Relaxed structures from a DFT study of these cases:
- an O vacancy with added N near the interface of amorphous HfO2 on amorphous In3GaZn2O8
- an O vacancy near the interface of amorphous HfO2 on amorphous In3GaZn2O8

They can include metastable forms and reference structures, such as a clean host or a free molecule. Learned potentials proposed many of the starting structures, and made any amorphous part.

A periodic cell (Ga10Hf40In30NO159Zn20, charge -1), relaxed in r2SCAN:
260
Lattice="11 0 0 0 11 0 0 0 26.6804" pbc="T T T"
O 4.357 5.745 0.328
In 1.733 9.252 0.261
O 5.07 0.02 0.511
Ga 0.848 4.089 0.745
O 3.483 8.265 0.719
O 10.513 5.396 0.91
In 9.632 1.843 0.961
Zn 5.076 1.883 1.087
O 0.412 7.788 1.125
O 7.015 5.305 1.425
Zn 6.91 7.391 1.417
O 7.416 9.665 1.474
O 8.858 7.347 1.574
In 9.605 9.399 1.791
O 0.59 2.618 1.915
O 0.692 10.226 1.883
In 1.884 0.961 1.972
O 1.949 5.063 1.974
In 4.869 9.513 1.951
In 3.662 6.512 2.108
Zn 7.221 0.431 2.271
In 8.891 5.269 2.344
O 3.573 2.164 2.41
Ga 0.737 6.46 2.407
O 9.228 0.415 2.487
O 6.439 2.286 2.509
Zn 5.938 4.126 2.459
O 5.391 7.615 2.747
O 9.143 3.202 2.761
O 3.123 10.413 2.912
Zn 3.033 3.803 3.29
O 2.117 7.357 3.282
O 4.605 5.024 3.455
O 5.779 10.726 3.524
O 10.509 5.93 3.664
In 1.514 9.264 3.681
Zn 4.229 0.856 3.83
O 10.249 9.094 3.872
Zn 7.754 2.44 3.987
In 10.991 3.382 3.994
O 7.891 5.627 4.235
O 0.669 1.274 4.263
In 9.927 0.121 4.535
In 5.775 6.593 4.655
In 9.236 7.381 4.675
O 1.854 3.959 4.77
O 7.284 8.122 4.837
O 7.997 0.704 4.969
In 6.628 9.963 5.31
O 3.465 1.357 5.469
O 9.777 3.648 5.638
O 3.828 6.92 5.619
O 7.035 3.106 5.689
O 1.819 9.334 5.724
Ga 8.079 4.659 5.863
In 1.512 1.159 6.231
In 2.603 5.277 6.209
O 4.716 9.727 6.276
O 6.315 5.533 6.354
O 10.645 0.032 6.532
O 9.916 7.945 6.536
Ga 3.332 8.482 6.454
Ga 4.221 0.417 6.881
Zn 5.485 3.616 6.87
In 7.587 1.45 7.007
Zn 0.336 9.166 7.011
O 7.374 10.38 7.212
O 5.514 1.586 7.409
O 8.831 5.325 7.439
O 3.818 4.26 7.494
O 1.01 5.516 7.457
In 10.564 3.985 7.689
O 2.69 0.282 7.871
O 0.838 2.259 7.93
Ga 9.192 7.053 7.942
O 9.058 2.352 8.098
Zn 6.363 6.094 8.171
O 2.787 8.11 8.16
In 10.288 0.602 8.564
O 7.545 7.581 8.651
O 6.323 4.127 8.777
O 0.414 9.739 8.91
Zn 1.502 6.712 8.971
In 6.937 9.626 9.072
O 10.506 7.05 9.244
Zn 5.356 1.278 9.412
Zn 2.119 1.947 9.369
In 2.57 9.768 9.496
In 4.33 4.48 9.556
O 4.878 10.349 9.607
O 7.218 1.311 9.713
O 8.942 10.127 9.653
In 7.984 3.399 9.801
O 10.032 4.272 9.818
O 5.279 6.503 9.828
O 3.971 2.457 9.884
O 2.682 5.605 10.23
Ga 10.274 8.818 10.222
O 10.403 1.197 10.524
O 2.331 0.434 10.723
O 1.704 8.013 10.663
Ga 9.784 5.93 10.83
In 7.039 7.078 11.016
In 3.753 7.261 11.107
In 8.454 0.579 11.233
O 1.655 2.939 11.199
O 7.938 5.174 11.181
O 6.609 9.145 11.151
N 9.109 7.654 11.282
In 10.604 3.026 11.596
Ga 5.134 10.154 11.602
Zn 0.757 0.367 11.801
O 8.509 2.665 11.819
In 3.571 1.917 11.936
O 3.601 9.181 11.924
O 10.886 9.639 11.988
O 4.08 4.061 12.108
In 2.056 4.78 12.101
O 5.459 0.902 12.248
O 10.894 5.203 12.199
O 5.411 6.771 12.556
In 1.419 8.367 12.757
Zn 8.073 4.211 12.926
O 10.878 1.492 13.148
In 9.16 8.736 13.066
O 8.155 10.716 13.063
O 2.567 6.565 13.242
Ga 5.013 5.103 13.263
O 2.664 0.995 13.591
O 6.418 4.092 13.822
O 5.324 9.884 13.783
O 10.793 7.508 13.882
O 1.281 3.923 13.978
Zn 5.898 8.041 14.002
Hf 6.428 0.449 14.24
O 7.753 7.785 14.195
Zn 3.435 10.332 14.29
O 9.229 4.626 14.426
Hf 0.035 5.598 14.382
Zn 9.805 0.701 14.621
Hf 1.221 2.025 14.687
O 2.259 8.768 14.715
O 4.347 5.298 15.008
O 5.229 1.938 15.122
Hf 3.163 6.982 15.348
O 8.134 0.456 15.417
O 0.507 10.948 15.39
Zn 8.337 6.707 15.595
O 10.456 2.433 15.651
O 4.915 7.978 15.7
Hf 5.837 3.906 15.786
O 1.534 5.899 15.876
O 2.485 2.365 16.247
O 5.936 10.805 16.246
O 10.048 5.959 16.276
O 3.169 10.714 16.281
O 7.511 2.818 16.397
Hf 9.293 3.864 16.427
O 6.965 5.464 16.399
Hf 1.411 9.745 16.645
Hf 4.37 1.205 16.859
O 7.665 7.94 17.091
Hf 5.846 8.946 17.209
Hf 7.812 0.92 17.33
O 2.545 7.827 17.329
O 4.665 3.428 17.366
O 10.835 8.301 17.385
O 0.17 4.109 17.609
Hf 0.676 6.431 17.672
O 9.507 10.69 17.674
Hf 2.057 3.324 17.918
O 8.655 4.655 18.224
O 5.972 1.296 18.347
O 9.278 2.084 18.259
Hf 9.075 8.816 18.344
Hf 7.106 6.031 18.359
O 5.334 7.405 18.45
O 4.518 9.915 18.543
O 1.329 10.677 18.475
O 7.261 10.035 18.555
O 3.391 1.887 18.691
O 2.216 5.188 18.744
O 0.93 2.142 19.139
Hf 10.521 0.569 19.227
Hf 3.608 8.154 19.337
Hf 5.259 3.013 19.447
Hf 10.075 3.681 19.435
O 6.003 4.832 19.365
O 10.704 5.874 19.519
O 8.379 7.195 19.51
O 1.491 7.723 19.754
O 10.036 9.493 20.014
Hf 2.531 0.67 20.088
Hf 5.94 10.721 20.051
O 6.846 2.456 20.524
Hf 1.548 5.784 20.648
O 4.544 1.052 20.744
O 9.853 1.941 20.715
O 8.744 4.503 20.746
O 3.641 6.611 20.668
O 2.751 9.7 20.735
O 5.14 9.07 20.944
O 0.67 0.184 21.012
O 4.291 3.704 21.14
O 0.51 3.997 21.053
Hf 9.319 6.351 21.147
Hf 0.728 9.079 21.197
O 7.375 10.7 21.405
O 2.322 1.928 21.72
O 0.118 6.985 21.903
Hf 7.509 3.497 22.006
Hf 0.343 2.148 22.079
O 8.055 7.621 22.102
Hf 4.414 5.504 22.207
O 6.426 5.216 22.385
O 2.28 5.643 22.545
Hf 4.167 2.159 22.649
Hf 3.934 9.139 22.583
Hf 8.229 9.537 22.666
O 1.984 8.568 22.829
O 10.243 9.41 22.807
O 4.204 0.04 23.12
O 8.866 5.37 23.096
O 6.204 2.373 23.267
O 8.914 2.615 23.288
O 4.823 7.371 23.287
O 4.054 4.065 23.625
O 0.625 0.676 23.731
O 0.453 3.254 23.818
Hf 7.27 6.6 23.805
Hf 1.364 6.875 23.825
O 7.284 8.662 24.266
O 8.63 10.927 24.262
Hf 9.744 4.207 24.545
O 3.229 1.849 24.562
Hf 7.539 1.714 24.684
Hf 10.523 10.258 24.696
O 6.146 0.197 24.923
O 10.943 5.913 24.909
O 3.76 9.205 24.862
O 5.773 5.792 25.003
O 2.814 6.307 25.058
O 0.595 8.509 25.242
Hf 4.137 0.127 25.258
Hf 1.188 1.901 25.272
O 8.067 3.515 25.504
O 8.41 6.285 25.498
Hf 3.878 4.316 25.594
Hf 4.498 7.383 25.587
Hf 7.292 9.899 26.074
O 10.85 0.582 26.204
O 10.617 3.131 26.203
O 9.3 9.159 26.221
O 2.187 3.513 26.288
Zn 6.776 4.69 26.305
O 5.312 3.148 26.35
Hf 10.039 7.119 26.356
O 2.391 0.314 26.502
O 7.938 0.969 26.647
O 6.052 8.296 26.555

A periodic cell (Ga10Hf40In30NO159Zn20, charge -1), relaxed in r2SCAN:
260
Lattice="11 0 0 0 11 0 0 0 26.6804" pbc="T T T"
O 4.349 5.731 0.316
In 1.725 9.243 0.255
O 5.067 0 0.499
Ga 0.839 4.078 0.731
O 3.476 8.254 0.709
In 9.622 1.831 0.945
O 10.503 5.384 0.893
Zn 5.074 1.865 1.078
O 0.403 7.776 1.112
O 7.005 5.291 1.416
Zn 6.903 7.379 1.411
O 7.41 9.655 1.469
O 8.85 7.336 1.566
In 9.607 9.385 1.78
O 0.587 2.607 1.902
In 4.861 9.502 1.948
O 0.696 10.206 1.884
In 1.875 0.946 1.984
O 1.941 5.052 1.959
In 3.655 6.5 2.095
Zn 7.22 0.41 2.291
In 8.885 5.256 2.328
O 3.572 2.145 2.407
Ga 0.731 6.45 2.396
O 9.231 0.401 2.469
O 6.437 2.272 2.492
Zn 5.933 4.113 2.46
O 9.143 3.19 2.74
O 5.381 7.603 2.738
O 3.121 10.397 2.919
Zn 3.029 3.79 3.27
O 2.113 7.34 3.275
O 4.595 5.016 3.448
O 5.772 10.709 3.528
O 10.502 5.918 3.65
In 1.521 9.244 3.698
Zn 4.224 0.842 3.838
O 10.253 9.081 3.864
Zn 7.758 2.436 3.965
In 10.991 3.366 3.978
O 0.685 1.255 4.244
O 7.881 5.618 4.216
In 9.932 0.113 4.516
In 5.759 6.589 4.65
In 9.225 7.371 4.654
O 1.855 3.944 4.753
O 7.271 8.11 4.827
O 7.997 0.694 4.934
In 6.625 9.95 5.317
O 3.473 1.328 5.484
O 9.772 3.632 5.616
O 3.823 6.919 5.643
O 7.032 3.097 5.659
O 1.826 9.296 5.747
Ga 8.071 4.649 5.839
In 1.518 1.143 6.23
In 2.603 5.261 6.191
O 6.303 5.515 6.337
O 4.725 9.708 6.308
O 10.644 0.033 6.511
O 9.89 7.945 6.516
Ga 3.337 8.468 6.511
Ga 4.233 0.401 6.912
Zn 5.482 3.597 6.861
In 7.608 1.448 6.969
Zn 0.308 9.162 6.992
O 7.428 10.377 7.191
O 5.537 1.581 7.389
O 8.817 5.315 7.412
O 1.011 5.507 7.434
O 3.813 4.25 7.486
In 10.559 3.98 7.669
O 2.693 0.277 7.885
O 0.84 2.259 7.91
Ga 9.156 7.052 7.916
O 9.067 2.34 8.08
Zn 6.359 6.069 8.154
O 2.818 8.091 8.237
In 10.284 0.575 8.561
O 7.519 7.579 8.64
O 6.321 4.094 8.761
O 0.445 9.747 8.868
Zn 1.461 6.712 8.95
In 6.99 9.661 9.069
O 10.466 6.995 9.196
Zn 2.117 1.94 9.346
Zn 5.393 1.329 9.405
In 4.314 4.483 9.543
In 2.572 9.771 9.53
O 4.937 10.403 9.546
O 7.255 1.275 9.704
O 9.002 10.09 9.678
In 7.99 3.379 9.78
O 10.035 4.258 9.801
O 5.29 6.45 9.819
O 3.968 2.465 9.867
O 2.659 5.665 10.228
Ga 10.431 8.75 10.256
O 10.434 1.199 10.513
O 2.315 0.462 10.725
O 1.359 8.039 10.691
Ga 9.784 5.918 10.809
In 7.068 7.08 10.966
In 3.784 7.214 11.107
O 6.592 9.123 11.13
In 8.504 0.558 11.229
O 1.659 2.971 11.185
O 7.939 5.167 11.158
N 9.145 7.647 11.279
Ga 5.123 10.162 11.525
In 10.603 3.029 11.572
O 3.541 9.172 11.606
Zn 0.764 0.381 11.836
O 8.509 2.656 11.797
In 3.551 1.937 11.918
O 4.067 4.092 12.079
In 2.036 4.803 12.1
O 10.83 9.716 12.12
O 5.419 0.904 12.221
O 10.877 5.19 12.2
O 5.432 6.774 12.539
In 1.333 8.346 12.776
Zn 8.054 4.192 12.9
O 8.063 10.71 13.036
In 9.118 8.743 13.052
O 10.845 1.526 13.152
Ga 5.01 5.113 13.248
O 2.61 6.606 13.187
O 2.623 1.008 13.572
O 5.203 9.867 13.685
O 6.4 4.083 13.804
O 10.744 7.475 13.903
O 1.281 3.938 13.978
Zn 5.872 8.06 13.976
Hf 6.375 0.414 14.197
O 7.723 7.85 14.235
Zn 3.378 10.368 14.319
O 9.177 4.625 14.426
Hf 10.987 5.572 14.385
Zn 9.781 0.715 14.625
Hf 1.193 2.042 14.683
O 2.235 8.774 14.688
O 4.329 5.302 14.989
O 5.211 1.927 15.099
Hf 3.146 6.987 15.331
O 8.094 0.465 15.39
O 0.482 10.96 15.391
O 10.433 2.449 15.648
Zn 8.312 6.705 15.58
O 4.894 7.979 15.678
Hf 5.818 3.898 15.767
O 1.508 5.912 15.852
O 2.469 2.366 16.237
O 5.886 10.765 16.191
O 10.016 5.946 16.281
O 3.129 10.715 16.288
O 7.481 2.812 16.397
Hf 9.254 3.864 16.431
O 6.954 5.449 16.389
Hf 1.369 9.742 16.645
Hf 4.351 1.201 16.841
O 7.643 7.919 17.095
Hf 5.827 8.931 17.195
Hf 7.796 0.914 17.309
O 4.65 3.416 17.349
O 2.524 7.827 17.31
O 10.812 8.291 17.376
O 0.153 4.105 17.603
Hf 0.659 6.421 17.661
O 9.491 10.679 17.658
Hf 2.038 3.316 17.912
O 9.258 2.075 18.244
O 8.631 4.645 18.229
O 5.951 1.278 18.317
Hf 9.052 8.805 18.336
Hf 7.085 6.023 18.351
O 5.306 7.386 18.429
O 4.503 9.899 18.528
O 7.24 10.03 18.528
O 1.302 10.665 18.47
O 3.374 1.877 18.678
O 2.201 5.183 18.729
O 0.91 2.13 19.127
Hf 10.498 0.559 19.22
Hf 3.589 8.143 19.323
Hf 5.244 3 19.431
Hf 10.061 3.671 19.428
O 5.981 4.821 19.356
O 10.687 5.864 19.511
O 8.358 7.184 19.505
O 1.474 7.713 19.739
O 10.016 9.485 20.003
Hf 5.922 10.707 20.035
Hf 2.513 0.661 20.078
O 6.833 2.439 20.502
Hf 1.532 5.775 20.638
O 4.529 1.039 20.727
O 9.836 1.931 20.705
O 8.734 4.491 20.744
O 3.624 6.6 20.656
O 2.734 9.692 20.721
O 5.122 9.056 20.926
O 0.652 0.175 21.003
O 0.499 3.985 21.04
O 4.279 3.689 21.127
Hf 9.305 6.341 21.14
Hf 0.712 9.069 21.186
O 7.36 10.681 21.385
O 2.307 1.916 21.709
O 0.106 6.975 21.891
Hf 7.492 3.48 21.989
Hf 0.327 2.136 22.071
O 8.04 7.612 22.093
Hf 4.402 5.492 22.193
O 6.415 5.202 22.373
O 2.268 5.631 22.534
Hf 4.154 2.145 22.637
Hf 3.921 9.126 22.571
Hf 8.215 9.528 22.656
O 1.972 8.558 22.815
O 10.229 9.398 22.795
O 4.192 0.026 23.106
O 8.857 5.364 23.089
O 6.191 2.357 23.25
O 8.901 2.606 23.273
O 4.812 7.358 23.272
O 4.043 4.053 23.611
O 0.613 0.664 23.722
O 0.442 3.241 23.808
Hf 7.258 6.589 23.796
Hf 1.355 6.864 23.817
O 8.62 10.919 24.246
O 7.271 8.653 24.257
O 3.218 1.835 24.549
Hf 9.733 4.195 24.532
Hf 7.528 1.702 24.672
Hf 10.51 10.245 24.686
O 3.752 9.192 24.849
O 6.135 0.186 24.91
O 10.933 5.902 24.896
O 5.761 5.779 24.991
O 2.805 6.297 25.047
Hf 4.127 0.113 25.247
O 0.586 8.498 25.232
Hf 1.18 1.886 25.265
O 8.056 3.504 25.49
O 8.398 6.276 25.489
Hf 3.871 4.303 25.582
Hf 4.49 7.372 25.578
Hf 7.279 9.891 26.07
O 10.844 0.564 26.197
O 10.607 3.116 26.19
O 9.288 9.148 26.21
O 5.301 3.13 26.337
O 2.176 3.504 26.272
Zn 6.764 4.676 26.297
Hf 10.029 7.107 26.344
O 2.386 0.304 26.496
O 6.045 8.282 26.547
O 7.931 0.957 26.629

A periodic cell (Ga10Hf40In30NO159Zn20, net moment 1 μB), relaxed in r2SCAN:
260
Lattice="11 0 0 0 11 0 0 0 26.6804" pbc="T T T"
O 4.344 5.745 0.337
In 1.72 9.255 0.252
O 5.077 0.011 0.504
Ga 0.837 4.093 0.725
O 3.465 8.267 0.729
In 9.623 1.845 0.94
O 10.499 5.398 0.904
Zn 5.08 1.878 1.072
O 0.397 7.792 1.131
O 6.996 5.301 1.428
Zn 6.901 7.386 1.421
O 7.403 9.667 1.487
O 8.846 7.348 1.617
In 9.604 9.397 1.783
O 0.588 2.622 1.903
In 4.867 9.511 1.949
O 0.691 10.221 1.885
In 1.878 0.955 1.969
O 1.937 5.066 1.959
In 3.647 6.52 2.109
Zn 7.21 0.431 2.285
In 8.877 5.249 2.328
O 3.576 2.147 2.404
Ga 0.719 6.454 2.402
O 9.225 0.413 2.465
O 6.418 2.286 2.514
Zn 5.914 4.131 2.466
O 9.136 3.188 2.746
O 5.376 7.613 2.761
O 3.123 10.41 2.918
Zn 3.02 3.799 3.229
O 2.098 7.333 3.309
O 4.582 5.029 3.477
O 5.768 10.716 3.542
O 10.496 5.903 3.658
In 1.526 9.254 3.676
Zn 4.221 0.857 3.839
O 10.257 9.093 3.882
Zn 7.74 2.449 3.975
In 10.995 3.364 3.964
O 0.696 1.252 4.238
O 7.866 5.611 4.225
In 9.924 0.14 4.485
In 9.211 7.372 4.615
O 1.866 3.92 4.735
In 5.754 6.593 4.664
O 7.984 0.698 4.935
O 7.268 8.103 4.862
In 6.621 9.95 5.314
O 3.491 1.302 5.513
O 9.757 3.613 5.598
O 7.023 3.099 5.69
O 3.818 6.936 5.678
O 1.843 9.358 5.738
Ga 8.06 4.646 5.841
In 2.635 5.237 6.132
In 1.533 1.062 6.21
O 6.31 5.535 6.37
O 4.745 9.692 6.368
O 10.611 0.037 6.485
O 9.885 7.873 6.512
Ga 3.322 8.488 6.534
Ga 4.257 0.394 6.948
Zn 5.479 3.596 6.907
Zn 0.259 9.159 6.878
In 7.623 1.422 6.96
O 7.475 10.338 7.191
O 0.987 5.466 7.331
O 5.561 1.58 7.403
O 8.812 5.248 7.446
O 3.808 4.292 7.523
In 10.571 3.917 7.607
O 2.72 0.271 7.929
O 0.842 2.205 7.891
Ga 9.18 6.974 7.909
O 9.095 2.303 8.078
Zn 6.347 6.059 8.189
O 2.763 8.107 8.264
In 10.325 0.572 8.555
O 0.438 9.728 8.742
O 6.3 4.096 8.808
Zn 1.488 6.653 8.765
O 7.599 7.503 8.776
In 7.006 9.622 9.056
O 10.508 6.968 9.225
Zn 2.137 1.931 9.322
Zn 5.429 1.349 9.421
O 5.035 10.419 9.539
In 4.265 4.504 9.593
In 2.541 9.796 9.572
O 7.303 1.246 9.652
In 8.003 3.378 9.731
O 9.026 9.99 9.743
O 10.051 4.224 9.758
O 5.245 6.449 9.836
O 3.98 2.458 9.854
Ga 10.46 8.732 10.098
O 2.562 5.829 10.215
O 10.445 1.058 10.573
O 2.244 0.483 10.76
Ga 9.799 5.837 10.792
O 1.119 8.51 10.944
In 6.986 7.019 11.016
O 1.675 3.041 11.063
O 7.978 5.215 11.14
O 6.634 9.054 11.134
In 8.47 0.575 11.219
In 3.78 7.237 11.2
N 9.268 7.663 11.352
In 10.64 2.963 11.508
O 3.593 9.211 11.489
Ga 5.177 10.174 11.512
O 8.514 2.685 11.741
In 3.52 1.959 11.899
Zn 0.77 0.292 11.975
O 4.05 4.184 11.961
In 1.995 4.871 12.04
O 5.416 0.936 12.186
O 10.814 5.093 12.209
O 5.43 6.771 12.57
Zn 8.021 4.16 12.909
In 1.118 8.309 13
O 10.728 9.967 13.043
O 7.939 10.706 12.969
O 2.621 6.716 13.134
In 9.001 8.778 13.133
O 10.861 1.641 13.191
Ga 4.952 5.105 13.25
O 2.597 1.035 13.551
O 6.316 4.018 13.744
O 5.168 9.916 13.668
O 1.506 3.981 13.866
O 10.557 7.232 13.869
Zn 5.775 8.097 13.996
Hf 6.375 0.46 14.201
O 7.618 7.86 14.235
Zn 3.352 10.407 14.332
Zn 9.897 0.36 14.388
O 8.928 4.82 14.465
Hf 10.939 5.284 14.465
Hf 1.214 2.13 14.711
O 2.151 8.814 14.781
O 4.32 5.343 14.993
O 5.167 1.929 15.1
O 8.215 0.517 15.296
Hf 3.1 7.014 15.384
O 10.671 3.231 15.452
Zn 8.309 6.65 15.491
O 0.505 0.244 15.589
O 4.84 8.027 15.693
Hf 5.8 3.902 15.75
O 1.475 5.895 15.856
O 5.979 10.798 16.176
O 2.491 2.419 16.273
O 7.453 2.785 16.34
O 3.154 10.734 16.294
O 6.984 5.396 16.429
O 9.985 5.941 16.36
Hf 9.132 3.958 16.533
Hf 1.361 9.81 16.688
Hf 4.364 1.227 16.875
O 7.636 7.912 17.074
Hf 7.826 0.898 17.236
Hf 5.837 8.954 17.199
O 2.52 7.835 17.324
O 4.699 3.43 17.357
O 10.822 8.328 17.355
O 0.147 4.163 17.74
Hf 0.635 6.429 17.677
O 9.496 10.684 17.655
Hf 2.023 3.351 17.954
O 9.32 2.124 18.106
O 5.985 1.294 18.313
O 8.58 4.663 18.338
Hf 9.048 8.801 18.33
Hf 7.043 6.069 18.376
O 5.303 7.415 18.427
O 4.514 9.934 18.515
O 7.251 10.031 18.515
O 1.335 10.662 18.51
O 3.394 1.916 18.699
O 2.218 5.223 18.749
O 0.933 2.112 19.14
Hf 10.506 0.57 19.214
Hf 3.584 8.177 19.345
Hf 5.263 3.025 19.443
O 5.949 4.87 19.398
Hf 10.053 3.692 19.468
O 8.332 7.213 19.518
O 10.674 5.922 19.551
O 1.478 7.746 19.758
O 10.029 9.496 19.986
Hf 5.936 10.731 20.028
Hf 2.524 0.691 20.099
O 6.859 2.48 20.5
O 4.547 1.062 20.736
O 9.825 1.933 20.666
Hf 1.527 5.807 20.652
O 3.625 6.64 20.675
O 2.738 9.72 20.739
O 8.768 4.514 20.821
O 5.12 9.082 20.917
O 0.646 0.196 21.01
O 0.514 3.987 21.034
O 4.289 3.701 21.143
Hf 9.294 6.383 21.166
Hf 0.71 9.094 21.201
O 7.369 10.707 21.378
O 2.305 1.93 21.729
O 0.101 7 21.92
Hf 7.476 3.512 22.011
Hf 0.318 2.141 22.07
O 8.018 7.647 22.11
Hf 4.402 5.51 22.2
O 6.412 5.234 22.392
O 2.267 5.653 22.543
Hf 3.925 9.141 22.576
Hf 4.157 2.164 22.651
Hf 8.201 9.56 22.671
O 1.973 8.578 22.828
O 10.214 9.424 22.799
O 4.198 0.039 23.114
O 8.849 5.417 23.135
O 6.191 2.375 23.262
O 8.904 2.628 23.267
O 4.819 7.378 23.286
O 4.041 4.071 23.621
O 0.606 0.679 23.724
O 0.447 3.253 23.801
Hf 7.244 6.624 23.819
Hf 1.35 6.885 23.829
O 7.258 8.688 24.277
O 8.618 10.947 24.261
Hf 9.743 4.205 24.525
O 3.219 1.848 24.556
Hf 7.527 1.722 24.684
Hf 10.504 10.263 24.694
O 6.134 0.21 24.92
O 10.925 5.92 24.912
O 3.744 9.206 24.864
O 5.75 5.795 25.009
O 2.8 6.314 25.061
O 0.574 8.513 25.241
Hf 4.128 0.126 25.252
Hf 1.185 1.902 25.263
O 8.066 3.527 25.493
O 8.368 6.329 25.534
Hf 3.877 4.322 25.592
Hf 4.481 7.388 25.594
Hf 7.267 9.91 26.087
O 10.846 0.583 26.202
O 10.612 3.134 26.189
O 9.282 9.168 26.229
O 5.311 3.147 26.341
O 2.181 3.516 26.278
Zn 6.774 4.699 26.3
Hf 10.021 7.12 26.355
O 2.386 0.317 26.502
O 7.921 0.98 26.647
O 6.032 8.3 26.572
